Relaxed crystal structures

WMo2Te6 (Cmcm), relaxed in r2SCAN+rVV10:
{"group": "Cmcm", "cell": {"a": 10.627, "b": 6.135, "c": 14.181}, "sites": [["W", "4c", 0, 0.3334, 0.25], ["Mo", "8g", 0.3334, 0.3333, 0.25], ["Te", "8f", 0, 0.6669, 0.1234], ["Te", "16h", 0.3332, 0.6666, 0.1234]]}

WMo2Te6 (Cm), relaxed in r2SCAN+rVV10:
{"group": "Cm", "cell": {"a": 6.143, "b": 10.639, "c": 7.408, "beta": 106.03}, "sites": [["W", "2a", 0, 0, 0], ["Mo", "4b", 0, 0.3333, 0.0001], ["Te", "2a", 0.4174, 0, 0.252], ["Te", "4b", 0.4171, 0.3332, 0.252], ["Te", "2a", 0.2497, 0, 0.7484], ["Te", "4b", 0.2494, 0.3332, 0.7484]]}

K6NaCu7Te7 (P63/m), relaxed in r2SCAN+rVV10:
{"group": "P6_3/m", "cell": {"a": 11.683, "c": 9.727}, "sites": [["Na", "2b", 0, 0, 0], ["K", "12i", 0.4273, 0.1427, 0], ["Cu", "2c", "1/3", "2/3", 0.25], ["Cu", "6h", 0.762, 0.8093, 0.25], ["Cu", "6h", 0.9047, 0.5259, 0.25], ["Te", "2d", "2/3", "1/3", 0.25], ["Te", "6h", 0.2344, 0.1877, 0.25], ["Te", "6h", 0.0947, 0.4766, 0.25]]}
